Relaxed structures from a DFT study of CH3O adsorbed on Mo(110) precovered with 7.1 F per nm²

They can include metastable forms and reference structures, such as a clean host or a free molecule. Learned potentials proposed many of the starting structures, and made any amorphous part.

A slab (CF8H3Mo64O), relaxed in rev-vdW-DF2 with the first 32 atoms held:
77
Lattice="10.9074 0 0 -3.6358 10.2836 0 0 0 22.5" pbc="T T F"
Mo 0 0 6
Mo 2.727 0 6
Mo 5.454 0 6
Mo 8.181 0 6
Mo -0.909 2.571 6
Mo 1.818 2.571 6
Mo 4.545 2.571 6
Mo 7.272 2.571 6
Mo -1.818 5.142 6
Mo 0.909 5.142 6
Mo 3.636 5.142 6
Mo 6.363 5.142 6
Mo -2.727 7.713 6
Mo 0 7.713 6
Mo 2.727 7.713 6
Mo 5.454 7.713 6
Mo 0.909 1.285 8.226
Mo 3.636 1.285 8.226
Mo 6.363 1.285 8.226
Mo 9.089 1.285 8.226
Mo 0 3.856 8.226
Mo 2.727 3.856 8.226
Mo 5.454 3.856 8.226
Mo 8.181 3.856 8.226
Mo -0.909 6.427 8.226
Mo 1.818 6.427 8.226
Mo 4.545 6.427 8.226
Mo 7.272 6.427 8.226
Mo -1.818 8.998 8.226
Mo 0.909 8.998 8.226
Mo 3.636 8.998 8.226
Mo 6.363 8.998 8.226
Mo 1.839 2.57 10.441
Mo 5.459 7.686 10.444
Mo 2.726 0.008 10.464
Mo 5.459 0.005 10.463
Mo 10.902 0.002 10.492
Mo -0.909 2.569 10.477
Mo 4.545 2.57 10.473
Mo 7.282 2.563 10.46
Mo -1.813 5.143 10.463
Mo 0.905 5.147 10.468
Mo 3.644 5.13 10.459
Mo 6.363 5.137 10.467
Mo 0.013 7.707 10.453
Mo 2.723 7.713 10.469
Mo 8.164 7.718 10.477
Mo 4.554 10.273 10.5
Mo 9.038 1.205 12.637
Mo 6.311 1.436 12.643
Mo 0.059 3.68 12.647
Mo 2.57 3.837 12.629
Mo 8.157 4.004 12.65
Mo 4.411 6.415 12.637
Mo 7.435 6.454 12.649
Mo -1.598 8.973 12.594
Mo 0.952 9.128 12.627
Mo 0.771 1.287 12.685
Mo 3.77 1.28 12.679
Mo 5.654 3.869 12.664
Mo 1.866 6.255 12.656
Mo -0.929 6.577 12.652
Mo 3.727 8.813 12.653
Mo 6.242 8.942 12.736
F 2.033 0.318 14.105
O 10.31 0.319 14.062
F 3.388 2.744 14.21
F 9.553 3.78 14.24
F 5.067 5.189 14.221
F 0.454 6.365 14.233
F 2.303 8.956 14.229
F 7.631 1.19 14.258
F 6.894 7.674 14.302
C 10.26 0.384 15.512
H 10.241 1.441 15.81
H 5.711 10.159 15.849
H -3.39 10.166 15.905

A slab (CF8H3Mo64O), relaxed in rev-vdW-DF2 with the first 32 atoms held:
77
Lattice="10.9074 0 0 -3.6358 10.2836 0 0 0 22.5" pbc="T T F"
Mo 0 0 6
Mo 2.727 0 6
Mo 5.454 0 6
Mo 8.181 0 6
Mo -0.909 2.571 6
Mo 1.818 2.571 6
Mo 4.545 2.571 6
Mo 7.272 2.571 6
Mo -1.818 5.142 6
Mo 0.909 5.142 6
Mo 3.636 5.142 6
Mo 6.363 5.142 6
Mo -2.727 7.713 6
Mo 0 7.713 6
Mo 2.727 7.713 6
Mo 5.454 7.713 6
Mo 0.909 1.285 8.226
Mo 3.636 1.285 8.226
Mo 6.363 1.285 8.226
Mo 9.089 1.285 8.226
Mo 0 3.856 8.226
Mo 2.727 3.856 8.226
Mo 5.454 3.856 8.226
Mo 8.181 3.856 8.226
Mo -0.909 6.427 8.226
Mo 1.818 6.427 8.226
Mo 4.545 6.427 8.226
Mo 7.272 6.427 8.226
Mo -1.818 8.998 8.226
Mo 0.909 8.998 8.226
Mo 3.636 8.998 8.226
Mo 6.363 8.998 8.226
Mo 0.019 7.698 10.447
Mo 8.191 0.005 10.458
Mo 1.832 2.549 10.494
Mo -0.902 2.569 10.472
Mo 4.544 2.583 10.465
Mo 7.279 2.561 10.468
Mo -1.809 5.123 10.464
Mo 0.927 5.128 10.457
Mo 3.638 5.136 10.466
Mo 6.36 5.152 10.464
Mo 2.724 7.72 10.451
Mo 5.457 7.709 10.454
Mo 8.171 7.72 10.46
Mo -3.632 10.277 10.464
Mo -0.896 10.282 10.495
Mo 1.808 10.281 10.487
Mo 0.762 1.257 12.642
Mo 6.35 1.409 12.62
Mo 2.642 3.795 12.628
Mo 5.625 3.863 12.644
Mo 8.133 4.008 12.638
Mo 1.892 6.306 12.648
Mo 4.452 6.343 12.625
Mo -0.957 6.521 12.581
Mo 3.682 8.822 12.593
Mo -1.695 8.965 12.605
Mo 9.161 1.11 12.67
Mo 0.087 3.758 12.703
Mo 7.437 6.43 12.657
Mo 6.186 8.973 12.66
Mo 0.87 9.057 12.695
Mo 3.825 1.307 12.755
O 0.319 5.642 14.003
F 2.134 8.121 14.127
F 1.506 0.025 14.189
F 7.704 1.192 14.222
F 9.421 3.516 14.205
F 5.049 5.141 14.248
F 6.86 7.745 14.234
F 3.273 2.681 14.281
F 4.233 0.012 14.383
C 0.305 5.709 15.453
H 1.15 5.118 15.833
H -0.644 5.289 15.809
H 0.406 6.759 15.759

A slab (CF8H3Mo64O), relaxed in rev-vdW-DF2 with the first 32 atoms held:
77
Lattice="10.9074 0 0 -3.6358 10.2836 0 0 0 22.5" pbc="T T F"
Mo 0 0 6
Mo 2.727 0 6
Mo 5.454 0 6
Mo 8.181 0 6
Mo -0.909 2.571 6
Mo 1.818 2.571 6
Mo 4.545 2.571 6
Mo 7.272 2.571 6
Mo -1.818 5.142 6
Mo 0.909 5.142 6
Mo 3.636 5.142 6
Mo 6.363 5.142 6
Mo -2.727 7.713 6
Mo 0 7.713 6
Mo 2.727 7.713 6
Mo 5.454 7.713 6
Mo 0.909 1.285 8.226
Mo 3.636 1.285 8.226
Mo 6.363 1.285 8.226
Mo 9.089 1.285 8.226
Mo 0 3.856 8.226
Mo 2.727 3.856 8.226
Mo 5.454 3.856 8.226
Mo 8.181 3.856 8.226
Mo -0.909 6.427 8.226
Mo 1.818 6.427 8.226
Mo 4.545 6.427 8.226
Mo 7.272 6.427 8.226
Mo -1.818 8.998 8.226
Mo 0.909 8.998 8.226
Mo 3.636 8.998 8.226
Mo 6.363 8.998 8.226
Mo 2.721 0.029 10.431
Mo 0.895 5.14 10.431
Mo 6.32 5.146 10.447
Mo 0.007 7.73 10.448
Mo 0.013 0.004 10.452
Mo 8.178 0.026 10.451
Mo 1.817 2.578 10.457
Mo 4.53 2.583 10.46
Mo 7.266 2.579 10.478
Mo 9.986 2.59 10.455
Mo 3.617 5.159 10.5
Mo 9.072 5.155 10.493
Mo -2.723 7.718 10.467
Mo 2.744 7.713 10.531
Mo 5.442 7.726 10.458
Mo 1.855 10.272 10.489
Mo 3.707 1.205 12.601
Mo 9.165 1.347 12.588
Mo 0.083 3.82 12.584
Mo 5.522 3.796 12.615
Mo -0.949 6.364 12.614
Mo 1.736 6.409 12.6
Mo 7.139 6.494 12.601
Mo 0.715 9.012 12.649
Mo 6.269 9.16 12.611
Mo 0.774 1.344 12.66
Mo 6.178 1.29 12.681
Mo 8.004 3.876 12.704
Mo 2.605 3.994 12.659
Mo -1.742 8.883 12.673
Mo 4.648 6.483 12.762
Mo 3.826 9.005 12.769
O -2.263 7.236 14.019
F 2.463 2.023 14.079
F 4.245 4.606 14.115
F -1.103 4.716 14.095
F -2.972 9.847 14.117
F 8.352 2.386 14.212
F 1.382 7.782 14.218
F 6.741 0.024 14.264
F 4.007 7.582 14.393
C -2.17 7.204 15.468
H 8.542 6.178 15.806
H -1.158 7.52 15.761
H 7.99 7.897 15.874

A slab (CF8H3Mo64O), relaxed in rev-vdW-DF2 with the first 32 atoms held:
77
Lattice="10.9074 0 0 -3.6358 10.2836 0 0 0 22.5" pbc="T T F"
Mo 0 0 6
Mo 2.727 0 6
Mo 5.454 0 6
Mo 8.181 0 6
Mo -0.909 2.571 6
Mo 1.818 2.571 6
Mo 4.545 2.571 6
Mo 7.272 2.571 6
Mo -1.818 5.142 6
Mo 0.909 5.142 6
Mo 3.636 5.142 6
Mo 6.363 5.142 6
Mo -2.727 7.713 6
Mo 0 7.713 6
Mo 2.727 7.713 6
Mo 5.454 7.713 6
Mo 0.909 1.285 8.226
Mo 3.636 1.285 8.226
Mo 6.363 1.285 8.226
Mo 9.089 1.285 8.226
Mo 0 3.856 8.226
Mo 2.727 3.856 8.226
Mo 5.454 3.856 8.226
Mo 8.181 3.856 8.226
Mo -0.909 6.427 8.226
Mo 1.818 6.427 8.226
Mo 4.545 6.427 8.226
Mo 7.272 6.427 8.226
Mo -1.818 8.998 8.226
Mo 0.909 8.998 8.226
Mo 3.636 8.998 8.226
Mo 6.363 8.998 8.226
Mo 2.728 0.003 10.451
Mo 5.44 0.015 10.453
Mo 10.896 0.009 10.453
Mo -0.904 2.569 10.468
Mo 1.829 2.58 10.473
Mo 4.544 2.581 10.461
Mo 7.26 2.575 10.46
Mo 0.901 5.15 10.499
Mo 6.357 5.141 10.47
Mo 9.068 5.143 10.456
Mo 3.622 5.155 10.467
Mo -0.002 7.71 10.487
Mo 2.727 7.707 10.478
Mo 5.452 7.717 10.464
Mo 8.184 7.699 10.467
Mo 4.55 10.281 10.466
Mo 6.402 1.144 12.621
Mo 0.991 1.389 12.623
Mo 8.213 3.712 12.642
Mo 2.871 3.876 12.636
Mo 1.729 6.373 12.639
Mo 3.471 8.998 12.646
Mo -1.888 9.204 12.583
Mo 8.912 1.272 12.659
Mo 3.562 1.362 12.69
Mo -0.206 3.882 12.661
Mo 5.387 4.028 12.658
Mo -0.919 6.291 12.719
Mo 4.698 6.454 12.653
Mo 7.235 6.603 12.65
Mo 0.976 8.907 12.663
Mo 6.521 9.031 12.656
O -0.35 9.849 14.008
F 5.126 1.673 14.19
F 0.397 2.587 14.242
F 6.847 3.973 14.214
F 2.201 5.042 14.244
F 0.5 7.27 14.167
F 4.039 7.703 14.233
F 5.88 10.277 14.24
F 8.577 6.467 14.282
C -0.357 9.854 15.462
H 4.203 0.046 15.815
H 2.403 0.145 15.796
H -0.421 8.818 15.816
